Relaxed structures from a DFT study of these cases:
- an O vacancy with added Cl near the interface of amorphous HfO2 on amorphous In2O3
- an O vacancy near the interface of amorphous HfO2 on amorphous In2O3

They can include metastable forms and reference structures, such as a clean host or a free molecule. Learned potentials proposed many of the starting structures, and made any amorphous part.

A periodic cell (ClHf40In52O157, charge -1), relaxed in r2SCAN:
250
Lattice="11 0 0 0 11 0 0 0 26.2338" pbc="T T T"
O 5.916 9.447 0.134
O 9.543 7.112 0.219
Hf 7.724 8.116 0.208
Hf 5.578 5.494 0.323
O 0.039 4.56 0.36
O 3.911 6.483 0.529
O 1.035 0.815 0.579
In 1.841 5.694 0.565
In 9.84 0.231 0.682
O 7.731 0.857 0.736
O 2.729 3.675 0.977
O 2.815 9.65 1.093
In 5.733 0.318 1.363
In 0.753 2.909 1.42
In 4.393 8.315 1.518
O 3.785 1.265 1.577
O 6.466 7.164 1.58
O 8.661 9.315 1.632
O 9.854 2.024 1.931
In 10.732 8.3 1.877
O 1.527 7.227 2.041
In 7.881 2.95 2.082
O 5.625 4.539 2.066
In 2.111 0.134 2.443
O 6.125 1.928 2.669
In 4.214 3.039 2.697
O 0.977 4.727 2.88
O 8.231 4.873 2.871
O 5.437 9.886 2.95
O 0.195 10.149 2.985
O 1.325 1.938 3.281
In 7.429 9.253 3.287
O 4.307 7.341 3.445
In 6.399 5.968 3.458
In 10.107 5.334 3.583
O 10.08 7.458 3.73
In 2.357 6.416 3.754
In 10.222 1.544 3.976
O 3.518 4.487 4.132
O 8.21 2.224 4.187
O 7.135 7.629 4.433
O 2.645 10.572 4.484
In 1.616 3.582 4.622
In 6.352 1.068 4.676
O 4.358 2.008 4.667
In 4.197 9.019 4.817
O 7.86 10.555 4.837
O 10.468 3.5 4.882
In 0.735 9.581 4.977
O 2.215 8.06 5.204
O 6.39 5.03 5.424
O 1.356 5.589 5.531
O 9.205 5.553 5.648
In 8.906 7.573 5.57
O 10.652 0.481 5.681
In 8.233 3.672 5.717
In 4.762 3.727 5.849
In 3.192 0.852 6.143
O 5.077 10.65 6.085
O 6.654 2.428 6.361
O 1.825 2.555 6.422
O 10.319 8.903 6.456
O 4.56 7.912 6.646
In 8.924 10.551 6.649
In 10.817 4.917 6.84
In 2.629 6.758 6.93
O 7.548 7.931 7.135
O 4.124 5.201 7.231
In 5.969 6.352 7.18
In 0.29 1.63 7.522
O 4.17 2.323 7.502
O 9.672 3.205 7.54
O 1.847 10.927 7.629
In 5.654 9.382 7.85
In 5.981 1.437 8.05
O 1.492 5.022 8.137
O 7.366 10.791 8.103
O 10.074 0.15 8.386
O 9.822 6.051 8.444
O 1.556 7.724 8.421
In 0.398 9.421 8.523
In 2.935 3.641 8.552
O 7.202 5.158 8.608
In 8.181 7.282 9.057
O 5.935 7.703 9.097
O 4.663 10.939 9.056
O 1.457 2.191 9.365
In 8.988 4.027 9.409
In 2.652 0.394 9.628
In 0.614 6.221 9.573
O 9.615 8.826 9.63
O 6.441 2.321 9.847
In 8.611 10.897 9.982
O 4.023 4.34 10.127
In 6.045 4.402 10.211
O 1.361 9.973 10.427
O 10.66 4.594 10.529
O 9.366 1.943 10.594
O 6.626 10.018 10.923
In 5.476 0.805 11.022
In 0.373 2.732 11.155
O 3.577 7.421 11.249
O 7.926 7.365 11.175
In 5.665 8.011 11.16
O 7.9 4.331 11.307
O 3.497 1.172 11.422
O 0.596 7.087 11.446
O 5.763 5.898 11.727
In 9.761 8.256 11.729
O 1.918 4.251 11.949
In 2.031 8.626 11.861
In 3.697 5.415 11.965
O 9.068 10.282 11.985
In 8.292 2.596 12.401
O 6.763 1.185 12.577
In 7.665 5.927 12.74
O 0.9 1.478 12.841
In 0.212 5.396 12.786
O 10.228 3.594 13.002
In 2.929 2.433 13.058
O 4.565 3.682 13.136
O 5.85 8.618 13.219
In 7.21 10.219 13.16
O 9.535 6.784 13.342
O 0.212 9.015 13.25
In 10.419 10.934 13.396
O 3.15 9.102 13.553
O 9.195 1.513 14.038
O 7.239 3.53 14.189
O 3.97 6.076 14.156
O 1.602 3.8 14.453
O 3.601 1.092 14.628
O 6.712 6.06 14.594
O 0.785 6.375 14.628
O 8.765 9.315 14.614
Hf 0.084 2.589 14.665
Hf 4.529 8.088 14.712
Hf 5.422 4.33 14.802
In 2.235 10.478 14.784
Hf 10.466 7.959 15.038
O 6.844 0.315 15.171
O 0.45 0.492 15.214
Hf 2.409 5.484 15.492
Hf 7.897 2.195 15.595
O 9.657 3.588 15.703
O 1.202 8.797 15.651
O 6.173 8.447 15.88
O 3.628 3.886 15.989
O 3.838 9.757 16.072
Hf 4.905 0.625 16.16
O 5.88 2.602 16.241
O 9.217 6.513 16.238
O 3.331 7.172 16.31
Hf 8.088 10.06 16.421
Hf 7.137 6.839 16.457
O 9.095 0.822 16.59
O 0.86 2.391 16.71
O 5.699 5.377 16.727
O 10.062 9.372 16.846
Hf 9.361 4.729 17.28
O 1.685 5.036 17.345
Hf 2.259 8.525 17.319
Hf 0.025 0.705 17.404
O 8.002 3.223 17.485
O 6.224 10.753 17.544
Hf 2.574 3.107 17.62
O 3.663 1.122 17.653
O 7.892 8.393 17.735
O 1.498 10.407 17.841
Hf 6.225 3.989 18
O 0.652 7.451 18.085
O 7.646 5.619 18.26
O 4.416 3.363 18.56
O 10.569 4.473 18.807
Hf 9.945 8.61 18.759
O 8.584 10.391 18.784
O 10.079 1.586 19.042
O 1.521 1.63 19.052
Hf 6.705 9.656 19.071
O 3.03 9.013 19.202
Hf 2.885 0.131 19.35
Hf 1.098 5.774 19.315
Cl 3.587 6.262 19.293
O 5.945 7.845 19.305
O 2.133 3.913 19.598
O 9.065 7.206 19.882
Hf 0.262 2.899 20.146
O 6.135 4.439 20.11
Hf 7.148 6.393 20.235
O 10.562 9.87 20.213
O 4.939 10.264 20.189
Hf 8.986 0.583 20.434
Hf 4.157 3.565 20.527
O 7.214 1.745 20.579
O 0.548 7.355 20.614
O 3.832 1.577 20.676
Hf 4.296 8.258 20.659
O 7.3 10.217 21.018
O 0.301 4.871 21.171
O 8.476 5.09 21.239
O 1.955 10.733 21.238
O 9.603 2.457 21.358
O 5.499 6.841 21.493
Hf 5.697 0.689 21.61
Hf 0.885 9.052 21.689
Hf 7.479 3.456 21.803
Hf 9.919 6.497 21.824
O 3.231 4.646 21.944
O 1.141 2.436 21.976
O 7.862 7.533 22.001
O 2.84 8.073 22.009
O 5.404 2.779 22.175
O 9.381 0.089 22.377
O 10.052 8.498 22.602
O 4.25 10.914 22.754
Hf 2.468 1.02 22.866
Hf 8.1 9.526 22.855
Hf 1.35 4.416 23.004
O 6.453 4.815 23.063
O 0.707 6.444 23.162
Hf 10.235 1.768 23.32
Hf 6.494 6.816 23.381
O 6.798 0.309 23.459
O 8.207 2.762 23.507
O 6.138 8.852 23.494
Hf 4.463 4.378 23.595
O 3.015 2.794 23.809
O 1.188 9.029 23.78
O 0.818 0.597 23.865
O 9.276 6.246 23.866
O 10.775 3.644 23.979
O 4.582 6.419 23.95
Hf 2.646 7.289 23.978
O 2.535 5.206 24.474
Hf 5.043 10.264 24.555
Hf 10.501 7.856 24.66
O 8.565 8.943 24.749
O 3.146 0.404 24.894
O 3.544 8.893 24.868
O 9.366 1.102 25.035
Hf 7.448 1.783 25.132
In 9.423 4.767 25.349
O 6.925 6.512 25.382
O 5.024 3.877 25.473
O 5.502 1.119 25.557
O 1.309 7.361 25.572
Hf 1.796 10.045 25.573
In 3.563 2.24 25.873
O 7.864 3.582 26.17
O 10.866 9.474 26.193

A periodic cell (ClHf40In52O157, charge -1), relaxed in r2SCAN:
250
Lattice="11 0 0 0 11 0 0 0 26.2338" pbc="T T T"
O 5.925 9.453 0.139
O 9.546 7.11 0.228
Hf 7.726 8.123 0.222
Hf 5.557 5.511 0.335
O 0.056 4.566 0.366
O 3.896 6.507 0.542
O 1.061 0.811 0.57
In 1.831 5.721 0.636
In 9.857 0.235 0.665
O 7.748 0.857 0.735
O 2.748 3.687 0.98
O 2.832 9.658 1.1
In 5.75 0.32 1.367
In 0.78 2.914 1.417
O 3.799 1.266 1.573
O 6.466 7.178 1.602
In 4.401 8.325 1.554
O 8.668 9.306 1.653
O 9.89 2.02 1.895
In 10.727 8.322 1.912
In 7.912 2.926 2.071
O 5.604 4.565 2.076
O 1.534 7.276 2.09
In 2.135 0.14 2.45
O 6.123 1.956 2.647
In 4.205 3.046 2.706
O 1.008 4.763 2.875
O 8.251 4.844 2.878
O 5.478 9.905 2.976
O 0.188 10.193 3.007
O 1.369 1.954 3.271
In 7.452 9.207 3.323
In 6.439 5.947 3.468
O 4.298 7.361 3.472
In 10.126 5.34 3.598
In 2.351 6.428 3.808
O 10.091 7.47 3.767
In 10.262 1.491 3.932
O 8.234 2.138 4.133
O 3.51 4.483 4.162
O 7.183 7.584 4.471
O 2.658 10.553 4.482
In 6.35 1.035 4.633
In 1.594 3.596 4.648
O 4.364 1.987 4.656
O 10.456 3.461 4.8
In 4.199 9.008 4.859
O 7.848 10.521 4.867
In 0.749 9.58 4.996
O 2.215 8.055 5.271
O 6.403 5.001 5.419
In 8.278 3.612 5.642
O 9.212 5.506 5.638
O 1.319 5.581 5.567
O 10.676 0.478 5.674
In 8.951 7.533 5.654
In 4.771 3.714 5.842
In 3.195 0.842 6.141
O 5.082 10.646 6.115
O 6.676 2.402 6.304
O 1.836 2.541 6.426
O 10.339 8.921 6.47
In 8.947 10.563 6.646
O 4.577 7.889 6.664
In 10.78 4.944 6.943
In 2.622 6.745 7.002
In 5.999 6.33 7.16
O 7.544 7.909 7.167
O 4.158 5.181 7.266
In 0.315 1.6 7.522
O 4.19 2.314 7.488
O 9.641 3.148 7.465
O 1.859 10.9 7.632
In 5.689 9.333 7.869
In 5.99 1.387 7.966
O 7.378 10.761 8.094
O 1.534 5.023 8.153
O 10.019 6.431 8.246
O 10.089 0.134 8.388
In 0.377 9.339 8.546
In 2.955 3.621 8.55
O 7.279 5.142 8.609
O 1.662 7.724 8.566
In 8.239 7.196 9.069
O 5.939 7.648 9.119
O 4.685 10.943 9.052
O 1.48 2.183 9.371
In 8.733 3.569 9.377
In 2.645 0.366 9.627
In 0.622 6.14 9.642
O 6.605 2.374 9.7
O 9.568 8.858 9.674
In 8.611 10.826 9.979
O 10.428 4.469 10.149
O 4.033 4.191 10.198
In 6.028 4.474 10.188
O 1.312 10.007 10.467
O 9.345 1.841 10.647
In 5.545 0.828 10.928
O 6.647 10.011 10.914
In 0.364 2.886 11.096
O 7.911 7.325 11.184
In 5.663 8.011 11.165
O 7.821 4.281 11.34
O 3.567 7.432 11.26
O 3.561 1.13 11.399
O 0.483 7.135 11.447
O 1.709 4.628 11.658
O 5.724 5.904 11.744
In 9.699 8.273 11.772
In 2 8.613 11.842
In 3.651 5.415 11.954
O 9.036 10.292 12.039
In 8.274 2.589 12.43
O 6.717 1.201 12.566
In 7.65 5.894 12.743
O 0.939 1.583 12.76
O 10.224 3.665 12.931
In 0.193 5.499 12.895
In 3.005 2.289 13.063
O 4.479 3.695 13.143
O 5.829 8.642 13.221
In 7.187 10.239 13.182
In 10.506 0.018 13.265
O 0.187 9.05 13.288
O 9.496 6.804 13.393
O 3.114 9.075 13.56
O 9.239 1.548 14.024
O 7.214 3.531 14.2
O 3.961 6.076 14.163
O 1.624 3.869 14.287
O 3.622 1.04 14.641
Hf 0.107 2.646 14.614
O 6.69 6.062 14.594
O 0.755 6.406 14.723
Hf 4.516 8.081 14.705
O 8.695 9.267 14.659
Hf 5.396 4.336 14.806
In 2.225 10.443 14.809
O 0.473 0.54 15.142
Hf 10.429 8.023 15.077
O 6.861 0.342 15.174
Hf 2.405 5.495 15.5
Hf 7.911 2.211 15.599
O 9.681 3.627 15.676
O 1.192 8.815 15.69
O 6.13 8.441 15.901
O 3.6 3.871 15.971
O 3.828 9.753 16.101
Hf 4.915 0.617 16.19
O 5.883 2.603 16.257
O 9.204 6.534 16.256
O 3.315 7.171 16.314
Hf 8.09 10.078 16.434
Hf 7.123 6.85 16.455
O 9.117 0.84 16.581
O 0.893 2.427 16.644
O 5.688 5.368 16.723
O 10.058 9.385 16.846
Hf 9.37 4.754 17.273
Hf 2.267 8.532 17.34
Hf 0.05 0.75 17.374
O 1.695 5.041 17.355
O 8.021 3.24 17.468
O 6.235 10.757 17.548
Hf 2.578 3.123 17.638
O 3.677 1.128 17.668
O 7.884 8.404 17.737
O 1.488 10.425 17.846
Hf 6.235 3.993 18.002
O 0.651 7.464 18.106
O 7.638 5.626 18.258
O 4.419 3.386 18.561
O 10.574 4.482 18.803
Hf 9.944 8.623 18.767
O 8.584 10.4 18.782
O 10.098 1.585 19.032
O 1.526 1.664 19.012
Hf 6.708 9.658 19.081
O 3.026 9.033 19.22
Hf 1.097 5.788 19.333
Cl 3.584 6.285 19.299
O 5.944 7.851 19.316
Hf 2.882 0.142 19.36
O 2.139 3.929 19.614
O 9.068 7.215 19.883
Hf 0.266 2.913 20.148
O 6.141 4.446 20.112
Hf 7.15 6.4 20.243
O 10.555 9.871 20.228
O 4.944 10.277 20.189
Hf 8.997 0.585 20.431
Hf 4.163 3.573 20.535
O 7.221 1.748 20.574
O 0.554 7.362 20.637
O 3.823 1.588 20.682
Hf 4.3 8.269 20.68
O 7.309 10.219 21.021
O 0.299 4.88 21.175
O 8.481 5.097 21.24
O 1.947 10.747 21.237
O 9.609 2.462 21.348
O 5.504 6.853 21.505
Hf 5.707 0.695 21.616
Hf 0.887 9.061 21.708
Hf 7.483 3.461 21.801
Hf 9.919 6.505 21.838
O 3.24 4.654 21.945
O 1.146 2.445 21.974
O 7.87 7.538 22.006
O 2.842 8.082 22.026
O 5.412 2.78 22.174
O 9.386 0.097 22.376
O 10.056 8.505 22.618
O 4.255 10.911 22.751
Hf 2.479 1.029 22.868
Hf 8.107 9.533 22.863
Hf 1.355 4.424 23.012
O 6.458 4.822 23.06
O 0.701 6.444 23.18
Hf 10.242 1.775 23.315
Hf 6.511 6.818 23.398
O 6.803 0.312 23.454
O 8.212 2.76 23.498
O 6.147 8.855 23.498
Hf 4.466 4.39 23.603
O 3.024 2.8 23.812
O 1.191 9.028 23.8
O 0.825 0.602 23.857
O 9.265 6.252 23.874
O 10.779 3.65 23.982
O 4.596 6.428 23.969
Hf 2.65 7.29 24.002
O 2.551 5.21 24.465
Hf 5.049 10.266 24.559
Hf 10.506 7.858 24.679
O 8.568 8.948 24.761
O 3.157 0.41 24.892
O 3.551 8.9 24.876
O 9.372 1.097 25.022
Hf 7.459 1.788 25.131
In 9.436 4.78 25.364
O 6.924 6.517 25.403
O 5.036 3.886 25.479
O 5.516 1.122 25.555
O 1.312 7.352 25.591
Hf 1.809 10.055 25.586
In 3.581 2.245 25.877
O 7.888 3.574 26.166
O 10.876 9.473 26.208

A periodic cell (ClHf40In52O157, net moment 1 μB), relaxed in r2SCAN:
250
Lattice="11 0 0 0 11 0 0 0 26.2338" pbc="T T T"
Hf 7.739 8.117 0.243
O 5.858 9.459 0.229
Hf 5.566 5.499 0.335
O 9.54 7.13 0.262
O 0.028 4.557 0.388
O 3.882 6.47 0.516
O 1.062 0.817 0.573
In 1.808 5.706 0.646
In 9.845 0.234 0.65
O 7.743 0.861 0.736
O 2.742 3.685 0.983
O 2.809 9.679 1.11
In 5.747 0.341 1.394
In 0.78 2.904 1.417
In 4.335 8.297 1.456
O 3.795 1.273 1.585
O 6.478 7.179 1.618
O 8.674 9.329 1.67
O 9.904 1.998 1.891
In 10.736 8.338 1.925
In 7.936 2.901 2.062
O 5.583 4.607 2.096
O 1.539 7.285 2.093
In 2.137 0.152 2.462
O 6.115 2.019 2.628
In 4.199 3.067 2.707
O 1.026 4.776 2.874
O 8.273 4.802 2.92
O 0.199 10.201 3.051
O 5.616 10.143 3.192
O 1.379 1.963 3.281
O 4.274 7.482 3.415
In 7.5 9.209 3.357
In 6.502 5.941 3.457
In 10.151 5.341 3.611
In 2.366 6.452 3.812
O 10.066 7.469 3.762
In 10.28 1.451 3.925
O 8.245 2.063 4.103
O 3.51 4.511 4.173
O 7.184 7.581 4.49
O 2.676 10.564 4.496
In 6.337 0.972 4.58
O 4.357 1.995 4.648
In 1.588 3.612 4.657
O 10.446 3.44 4.763
In 4.229 9.045 4.863
O 7.9 10.488 4.927
In 0.782 9.593 5.035
O 2.237 8.058 5.29
O 6.423 4.997 5.409
In 8.3 3.578 5.585
O 1.289 5.592 5.564
O 10.707 0.477 5.691
O 9.224 5.49 5.654
In 8.967 7.521 5.667
In 4.797 3.711 5.827
In 3.201 0.862 6.143
O 5.09 10.671 6.162
O 6.687 2.378 6.251
O 1.838 2.555 6.435
O 10.362 8.907 6.482
O 4.607 7.898 6.648
In 8.981 10.557 6.674
In 10.771 4.948 6.989
In 2.63 6.741 7.006
In 6.018 6.33 7.146
O 4.177 5.186 7.249
O 7.568 7.894 7.182
O 9.639 3.123 7.437
In 0.329 1.594 7.53
O 4.207 2.325 7.476
O 1.874 10.893 7.62
In 5.999 1.364 7.914
In 5.707 9.324 7.882
O 1.56 5.025 8.142
O 7.395 10.753 8.1
O 10.063 6.46 8.275
O 10.114 0.122 8.403
In 2.967 3.614 8.541
O 7.284 5.139 8.597
O 1.69 7.709 8.587
In 0.378 9.299 8.57
O 4.698 10.944 9.039
In 8.258 7.174 9.081
O 5.941 7.637 9.119
In 8.704 3.516 9.349
O 1.499 2.172 9.367
In 2.654 0.349 9.616
O 6.621 2.375 9.645
In 0.675 6.094 9.687
O 9.56 8.86 9.685
O 10.431 4.407 10.041
In 8.615 10.813 9.988
O 4.038 4.175 10.196
In 6.03 4.48 10.176
O 1.323 9.998 10.462
O 9.335 1.818 10.641
In 5.563 0.824 10.895
O 6.656 10.005 10.898
In 0.357 2.888 11.082
O 7.909 7.311 11.186
In 5.666 8.002 11.167
O 7.825 4.275 11.316
O 3.565 7.43 11.263
O 3.581 1.113 11.378
O 0.46 7.152 11.449
O 1.671 4.707 11.567
O 5.722 5.894 11.741
In 9.683 8.274 11.789
In 1.994 8.607 11.853
In 3.646 5.41 11.952
O 9.031 10.293 12.049
In 8.274 2.591 12.421
O 6.714 1.206 12.543
O 0.949 1.595 12.743
In 7.649 5.875 12.747
O 10.226 3.675 12.896
In 0.199 5.511 12.915
In 3.027 2.249 13.051
O 4.455 3.695 13.135
O 5.826 8.651 13.212
In 7.18 10.248 13.189
In 10.505 0.022 13.27
O 0.187 9.056 13.29
O 9.488 6.8 13.4
O 3.112 9.077 13.562
O 9.248 1.564 14.014
O 7.207 3.538 14.181
O 1.611 3.907 14.244
O 3.959 6.077 14.159
O 3.626 1.03 14.638
Hf 0.111 2.66 14.601
O 6.681 6.066 14.592
O 0.753 6.424 14.732
Hf 4.516 8.085 14.704
O 8.697 9.279 14.66
Hf 5.387 4.34 14.803
In 2.224 10.441 14.818
O 0.479 0.554 15.129
Hf 10.422 8.034 15.088
O 6.864 0.352 15.166
Hf 2.403 5.504 15.501
Hf 7.911 2.222 15.591
O 9.683 3.644 15.658
O 1.185 8.823 15.698
O 6.133 8.449 15.893
O 3.587 3.871 15.959
O 3.83 9.756 16.104
Hf 4.916 0.619 16.196
O 5.882 2.612 16.249
O 9.199 6.545 16.257
O 3.313 7.179 16.309
Hf 8.089 10.087 16.438
Hf 7.119 6.856 16.457
O 9.117 0.852 16.574
O 0.894 2.44 16.628
O 5.683 5.37 16.718
O 10.053 9.395 16.853
Hf 9.37 4.762 17.267
Hf 2.262 8.535 17.345
Hf 0.05 0.764 17.372
O 1.694 5.049 17.357
O 8.021 3.251 17.455
O 6.238 10.763 17.546
Hf 2.575 3.13 17.638
O 3.677 1.133 17.671
O 7.878 8.411 17.738
O 1.486 10.434 17.843
Hf 6.235 4 18.001
O 0.644 7.469 18.109
O 7.635 5.633 18.259
O 4.417 3.394 18.559
O 10.571 4.486 18.8
Hf 9.939 8.63 18.775
O 8.578 10.406 18.788
O 10.094 1.586 19.033
O 1.52 1.674 19.001
Hf 6.702 9.663 19.087
O 3.016 9.041 19.224
Hf 1.092 5.793 19.335
Cl 3.578 6.293 19.301
O 5.938 7.857 19.32
Hf 2.875 0.148 19.36
O 2.135 3.934 19.617
O 9.058 7.225 19.894
Hf 0.259 2.918 20.147
O 6.138 4.453 20.115
Hf 7.145 6.407 20.248
O 10.548 9.876 20.238
O 4.937 10.287 20.188
Hf 8.994 0.586 20.436
Hf 4.16 3.577 20.534
O 7.217 1.749 20.581
O 0.544 7.37 20.641
O 3.812 1.592 20.695
Hf 4.289 8.278 20.682
O 7.3 10.217 21.034
O 0.292 4.884 21.174
O 1.942 10.749 21.239
O 8.475 5.105 21.25
O 9.605 2.465 21.352
O 5.5 6.871 21.514
Hf 5.703 0.699 21.62
Hf 0.881 9.064 21.717
Hf 7.478 3.467 21.805
Hf 9.915 6.512 21.845
O 3.24 4.658 21.945
O 1.14 2.444 21.975
O 7.866 7.545 22.025
O 2.837 8.09 22.038
O 5.41 2.785 22.176
O 9.382 0.1 22.384
O 10.052 8.509 22.635
O 4.256 10.901 22.76
Hf 2.482 1.034 22.863
Hf 8.106 9.536 22.879
Hf 1.356 4.428 23.006
O 6.453 4.826 23.071
O 0.703 6.448 23.176
Hf 10.245 1.775 23.311
Hf 6.499 6.823 23.404
O 6.799 0.323 23.465
O 8.217 2.778 23.509
Hf 4.461 4.392 23.604
O 6.156 8.861 23.553
O 3.026 2.8 23.812
O 1.185 9.025 23.818
O 0.83 0.599 23.862
O 9.272 6.254 23.896
O 10.787 3.646 23.987
O 4.586 6.431 23.971
Hf 2.641 7.288 24.013
O 2.545 5.206 24.465
Hf 5.039 10.275 24.573
Hf 10.501 7.856 24.694
O 8.57 8.966 24.787
O 3.159 0.419 24.893
O 3.542 8.899 24.91
O 9.368 1.104 25.02
Hf 7.451 1.788 25.125
In 9.436 4.745 25.343
O 6.916 6.533 25.412
O 5.037 3.879 25.483
O 5.514 1.118 25.567
O 1.294 7.329 25.601
Hf 1.795 10.082 25.578
In 3.582 2.248 25.881
O 7.876 3.58 26.175
O 10.88 9.477 26.23

A periodic cell (ClHf40In52O157, charge +1), relaxed in r2SCAN:
250
Lattice="11 0 0 0 11 0 0 0 26.2338" pbc="T T T"
O 9.549 7.182 0.239
O 5.869 9.51 0.243
Hf 7.755 8.192 0.269
O 0.07 4.614 0.364
Hf 5.598 5.51 0.39
O 3.928 6.529 0.461
In 9.84 0.344 0.58
O 1.038 0.851 0.611
In 1.831 5.782 0.585
O 7.739 0.956 0.726
O 2.778 3.761 0.984
O 2.788 9.698 1.137
In 5.754 0.391 1.391
In 0.81 2.97 1.432
In 4.349 8.347 1.439
O 3.796 1.32 1.583
O 6.518 7.221 1.655
O 8.674 9.385 1.684
O 9.93 2.06 1.884
In 10.742 8.389 1.918
In 7.95 2.903 2.061
O 5.563 4.641 2.148
O 1.522 7.29 2.096
In 2.148 0.184 2.473
O 6.115 2.056 2.647
In 4.189 3.081 2.737
O 1.032 4.783 2.895
O 8.275 4.785 2.974
O 0.222 10.216 3.097
O 5.644 10.177 3.193
O 1.409 1.992 3.289
O 4.266 7.513 3.393
In 7.504 9.195 3.362
In 6.528 5.952 3.486
In 10.165 5.355 3.624
O 10.01 7.478 3.725
In 2.37 6.459 3.805
In 10.309 1.435 3.902
O 8.268 2.018 4.087
O 3.509 4.525 4.204
O 7.159 7.597 4.531
O 2.711 10.57 4.498
In 6.36 0.962 4.572
O 4.373 2.003 4.66
O 10.443 3.428 4.744
In 1.582 3.627 4.687
In 4.253 9.043 4.867
O 7.919 10.457 4.943
In 0.831 9.618 5.074
O 2.263 8.055 5.297
O 6.447 4.997 5.426
In 8.337 3.564 5.554
O 1.273 5.607 5.571
O 10.727 0.485 5.692
O 9.251 5.493 5.675
In 8.976 7.524 5.662
In 4.822 3.713 5.837
In 3.234 0.866 6.141
O 5.129 10.672 6.146
O 6.716 2.375 6.232
O 1.857 2.547 6.442
O 10.387 8.892 6.473
O 4.643 7.896 6.645
In 9.018 10.555 6.671
In 10.774 4.947 7.038
In 2.651 6.717 7.004
In 6.045 6.324 7.163
O 7.607 7.879 7.202
O 4.207 5.184 7.259
O 9.649 3.097 7.412
In 0.359 1.573 7.537
O 4.239 2.322 7.473
O 1.909 10.86 7.571
In 6.032 1.351 7.886
In 5.764 9.309 7.872
O 1.599 4.996 8.129
O 7.437 10.752 8.087
O 10.104 6.453 8.332
O 10.163 0.085 8.401
In 2.991 3.583 8.559
O 7.302 5.124 8.601
O 1.714 7.663 8.582
In 0.385 9.23 8.583
O 4.745 10.921 8.991
In 8.284 7.147 9.109
O 5.97 7.62 9.116
In 8.714 3.485 9.335
O 1.549 2.112 9.358
In 2.696 0.277 9.575
O 6.645 2.366 9.617
In 0.742 6.027 9.729
O 9.574 8.836 9.692
O 10.494 4.306 9.947
In 8.666 10.79 9.995
O 4.066 4.123 10.215
In 6.052 4.468 10.19
O 1.39 9.921 10.418
O 9.332 1.797 10.609
In 5.622 0.799 10.858
O 6.696 9.989 10.869
In 0.382 2.824 11.074
O 7.92 7.285 11.208
O 3.586 7.388 11.208
In 5.684 7.978 11.165
O 3.64 1.007 11.333
O 7.852 4.278 11.313
O 1.67 4.73 11.504
O 0.456 7.126 11.459
O 5.729 5.868 11.755
In 9.702 8.25 11.812
In 2.026 8.557 11.861
In 3.65 5.379 11.971
O 9.073 10.266 12.038
In 8.306 2.589 12.402
O 6.734 1.211 12.532
O 1.025 1.607 12.741
O 10.246 3.652 12.845
In 7.625 5.865 12.801
In 0.226 5.487 12.935
In 3.098 2.121 13.004
O 4.444 3.638 13.136
O 5.894 8.649 13.201
In 7.215 10.258 13.184
O 0.299 9.007 13.322
O 9.477 6.781 13.427
O 3.181 8.905 13.581
In 10.344 10.832 13.57
O 9.255 1.546 13.983
O 3.934 6.05 14.14
O 7.233 3.564 14.206
O 1.582 4.01 14.229
Hf 0.194 2.637 14.512
O 3.603 0.952 14.638
O 6.502 6.129 14.599
O 8.911 9.465 14.628
Hf 4.66 8.031 14.727
Hf 5.363 4.3 14.813
O 0.755 6.424 14.753
In 2.234 10.298 14.782
Hf 10.45 7.955 15.148
O 6.887 0.294 15.166
O 0.558 0.563 15.154
Hf 7.936 2.141 15.548
Hf 2.415 5.545 15.517
O 9.7 3.492 15.602
O 6.512 8.487 15.88
O 1.151 8.835 15.852
O 3.589 3.885 15.955
O 3.954 9.708 15.981
Hf 4.902 0.595 16.223
O 5.883 2.549 16.219
O 9.145 6.302 16.189
O 3.371 7.196 16.303
Hf 7.17 6.716 16.52
Hf 8.026 10.025 16.514
O 9.199 0.679 16.557
O 0.951 2.53 16.581
O 5.766 5.239 16.763
O 9.631 8.74 16.948
Hf 9.433 4.578 17.232
Hf 0.137 0.894 17.349
O 8.077 3.045 17.423
O 1.733 5.062 17.384
Hf 2.501 8.607 17.475
Hf 2.613 3.171 17.646
O 6.26 10.765 17.572
O 3.636 1.114 17.68
O 1.466 10.468 17.803
Hf 6.317 3.846 18.025
O 0.828 7.458 18.132
O 7.795 5.364 18.247
O 6.973 7.736 18.348
O 4.313 8.951 18.488
O 4.444 3.385 18.557
O 8.397 10.037 18.743
O 10.623 4.454 18.808
Hf 10.207 8.581 18.909
O 10.03 1.569 18.989
O 1.457 1.73 18.984
Hf 6.294 9.49 19.111
Hf 1.117 5.796 19.339
Cl 3.593 6.328 19.344
Hf 2.774 0.219 19.434
O 2.155 3.946 19.639
O 9.168 7.198 19.802
O 2.204 9.178 19.76
Hf 7.269 6.468 20.029
O 6.125 4.556 20.075
Hf 0.201 2.945 20.171
Hf 8.856 0.531 20.289
O 10.494 10.024 20.253
O 4.698 10.42 20.342
O 7.125 1.838 20.48
Hf 4.135 3.661 20.522
O 0.455 7.442 20.633
O 5.777 7.774 20.566
Hf 3.931 8.489 20.587
O 3.751 1.71 20.712
O 7.141 10.291 20.975
O 0.31 4.944 21.193
O 8.518 5.157 21.154
O 9.514 2.52 21.283
O 1.829 10.997 21.37
Hf 5.637 0.805 21.621
Hf 7.469 3.55 21.694
Hf 0.893 9.198 21.665
Hf 9.898 6.563 21.845
O 3.205 4.753 21.942
O 1.055 2.549 22.029
O 7.86 7.568 21.964
O 2.742 8.108 22.12
O 5.391 2.904 22.185
O 9.255 0.198 22.28
O 10.027 8.599 22.611
O 4.205 0.067 22.834
O 6.395 5.065 22.803
Hf 8.046 9.611 22.799
Hf 2.408 1.161 22.963
Hf 1.324 4.506 23.039
Hf 10.165 1.862 23.247
O 0.578 6.489 23.267
O 6.758 0.381 23.457
O 8.116 2.901 23.465
Hf 4.468 4.546 23.546
Hf 6.689 6.902 23.515
O 6.129 8.899 23.511
O 2.983 2.948 23.847
O 4.652 6.596 23.757
O 1.168 9.13 23.817
O 0.734 0.729 23.929
O 9.105 6.328 23.881
O 10.705 3.732 23.971
Hf 2.668 7.405 24.042
O 2.583 5.349 24.462
Hf 5.043 10.348 24.547
Hf 10.485 7.942 24.651
O 8.486 8.961 24.73
O 3.556 8.985 24.94
O 3.108 0.503 24.957
O 9.286 1.177 24.957
Hf 7.407 1.903 25.092
O 5.094 3.979 25.412
In 9.437 4.848 25.363
O 6.93 6.556 25.476
O 5.5 1.188 25.572
O 1.295 7.462 25.616
Hf 1.769 10.136 25.606
In 3.614 2.343 25.87
O 7.87 3.67 26.193
O 10.823 9.549 26.215
